Relaxed crystal structures

Bi2O2(SeO3) (Aem2), relaxed in r2SCAN+rVV10:
{"group": "Aem2", "cell": {"a": 11.324, "b": 16.243, "c": 5.475}, "sites": [["Bi", "8d", 0.1113, 0.0851, 0.25], ["Bi", "4c", 0.1193, 0.25, 0.7153], ["Bi", "4c", 0.379, 0.25, 0.247], ["Se", "8d", 0.3599, 0.0852, 0.762], ["O", "4a", 0, 0, -0.0347], ["O", "8d", -0.0109, 0.1625, 0.0195], ["O", "4c", 0.2045, 0.25, 0.3518], ["O", "8d", 0.2301, 0.0549, 0.6356], ["O", "8d", 0.3029, 0.1565, 0.9628], ["O", "8d", 0.4221, 0.1452, 0.5421]]}

Bi2O2(TeO3) (Cmce), relaxed in r2SCAN+rVV10:
{"group": "Cmce", "cell": {"a": 16.418, "b": 5.5, "c": 22.826}, "sites": [["Bi", "16g", 0.1659, 0.2518, 0.0551], ["Bi", "8f", 0, 0.7399, 0.055], ["Bi", "8f", 0, 0.2478, 0.1861], ["Te", "16g", 0.1705, 0.7728, 0.1842], ["O", "8d", 0.2517, 0, 0], ["O", "8d", 0.0866, 0, 0], ["O", "8d", 0.4157, 0, 0], ["O", "8f", 0, 0.366, 0.1017], ["O", "16g", 0.2052, 0.6184, 0.1158], ["O", "16g", 0.0911, 0.9623, 0.1467], ["O", "16g", 0.1067, 0.5217, 0.2157]]}

Bi2O2(TeO3) (C2/c), relaxed in r2SCAN+rVV10:
{"group": "C2/c", "cell": {"a": 16.399, "b": 5.506, "c": 23.693, "beta": 104.05}, "sites": [["Bi", "8f", 0.8518, 0.2583, 0.0567], ["Bi", "8f", 0.5217, 0.2503, 0.0542], ["Bi", "8f", 0.6873, 0.7276, 0.0567], ["Bi", "8f", 0.7266, 0.2404, 0.1866], ["Te", "8f", 0.8968, 0.7613, 0.1841], ["Te", "8f", 0.5563, 0.7644, 0.185], ["O", "8f", 0.9235, 0.4639, 0.0076], ["O", "8f", 0.7538, 0.5078, 0.0061], ["O", "8f", 0.581, 0.5333, 0.0015], ["O", "8f", 0.696, 0.3672, 0.1028], ["O", "8f", 0.9057, 0.6006, 0.1161], ["O", "8f", 0.4952, 0.6017, 0.1192], ["O", "8f", 0.8061, 0.9577, 0.1479], ["O", "8f", 0.6215, 0.9526, 0.1467], ["O", "8f", 0.8416, 0.517, 0.216], ["O", "8f", 0.632, 0.5155, 0.2169]]}

Bi2O2(TeO3) (C2), relaxed in r2SCAN+rVV10:
{"group": "C2", "cell": {"a": 16.365, "b": 5.504, "c": 12.754, "beta": 116.18}, "sites": [["Bi", "4c", 0.9571, 0.2468, 0.1105], ["Bi", "4c", 0.2882, 0.25, 0.1106], ["Bi", "4c", 0.1223, 0.7346, 0.1103], ["Bi", "4c", 0.2052, 0.2418, 0.3712], ["Te", "4c", 0.0341, 0.7666, 0.3694], ["Te", "4c", 0.3759, 0.7645, 0.3686], ["O", "2a", 0, 0.5184, 0], ["O", "2a", 0, 0.0072, 0], ["O", "4c", 0.166, 0.4943, -0.0005], ["O", "4c", 0.3364, 0.4841, 0.0105], ["O", "4c", 0.1424, 0.36, 0.2025], ["O", "4c", 0.9504, 0.6044, 0.237], ["O", "4c", 0.3633, 0.6072, 0.2323], ["O", "4c", 0.0854, 0.9528, 0.2903], ["O", "4c", 0.2731, 0.9623, 0.295], ["O", "4c", 0.1201, 0.5169, 0.4325], ["O", "4c", 0.3299, 0.5182, 0.43]]}

Bi2O2(TeO3) (P1), relaxed in r2SCAN+rVV10:
{"group": "P1", "cell": {"a": 8.635, "b": 5.52, "c": 12.732, "alpha": 90.06, "beta": 114.53, "gamma": 107.99}, "sites": [["Bi", "1a", 0.93, 0.212, 0.1105], ["Bi", "1a", 0.5689, 0.5246, 0.1001], ["Bi", "1a", 0.2355, 0.8433, 0.0995], ["Bi", "1a", 0.3862, 0.4268, 0.3683], ["Bi", "1a", 0.0946, 0.2779, 0.8842], ["Bi", "1a", 0.434, 0.9644, 0.8796], ["Bi", "1a", 0.7467, 0.601, 0.8834], ["Bi", "1a", 0.5584, 0.0149, 0.6207], ["Te", "1a", 0.0456, 0.7836, 0.3625], ["Te", "1a", 0.7203, 0.119, 0.3577], ["Te", "1a", 0.904, 0.7124, 0.625], ["Te", "1a", 0.2225, 0.3724, 0.6238], ["O", "1a", 0.2389, 0.4698, 0.1986], ["O", "1a", 0.8904, 0.5411, 0.2282], ["O", "1a", 0.6882, 0.9561, 0.2188], ["O", "1a", 0.156, 0.0196, 0.2873], ["O", "1a", 0.5296, 0.2483, 0.2889], ["O", "1a", 0.2163, 0.6199, 0.4325], ["O", "1a", 0.6144, 0.8339, 0.4154], ["O", "1a", 0.6451, 0.176, 0.789], ["O", "1a", 0.0686, 0.6372, 0.7586], ["O", "1a", 0.2491, 0.2256, 0.7605], ["O", "1a", 0.8108, 0.8808, 0.7003], ["O", "1a", 0.4379, 0.6526, 0.6962], ["O", "1a", 0.7221, 0.3874, 0.5681], ["O", "1a", 0.296, 0.1537, 0.556], ["O", "1a", 0.9879, 0.5, -0.0059], ["O", "1a", 1.0025, -0.0058, -0.0006], ["O", "1a", 0.3184, 0.6349, -0.0086], ["O", "1a", 0.6559, 0.3197, -0.009], ["O", "1a", 0.6565, 0.8008, -0.0051], ["O", "1a", 0.3249, 0.1357, 0.9857]]}

Bi4Sb2O9 (Aem2), relaxed in r2SCAN+rVV10:
{"group": "Aem2", "cell": {"a": 11.106, "b": 16.544, "c": 5.388}, "sites": [["Bi", "8d", 0.1242, 0.0733, 0.25], ["Bi", "4c", 0.1018, 0.25, 0.7506], ["Bi", "4c", 0.3203, 0.25, 0.2962], ["Sb", "8d", 0.3819, 0.0891, 0.7621], ["O", "4a", 0, 0, -0.0351], ["O", "8d", -0.0084, 0.1691, -0.0219], ["O", "8d", 0.2205, 0.0535, 0.6257], ["O", "8d", 0.2986, 0.166, 0.9776], ["O", "8d", 0.4285, 0.1578, 0.4764]]}
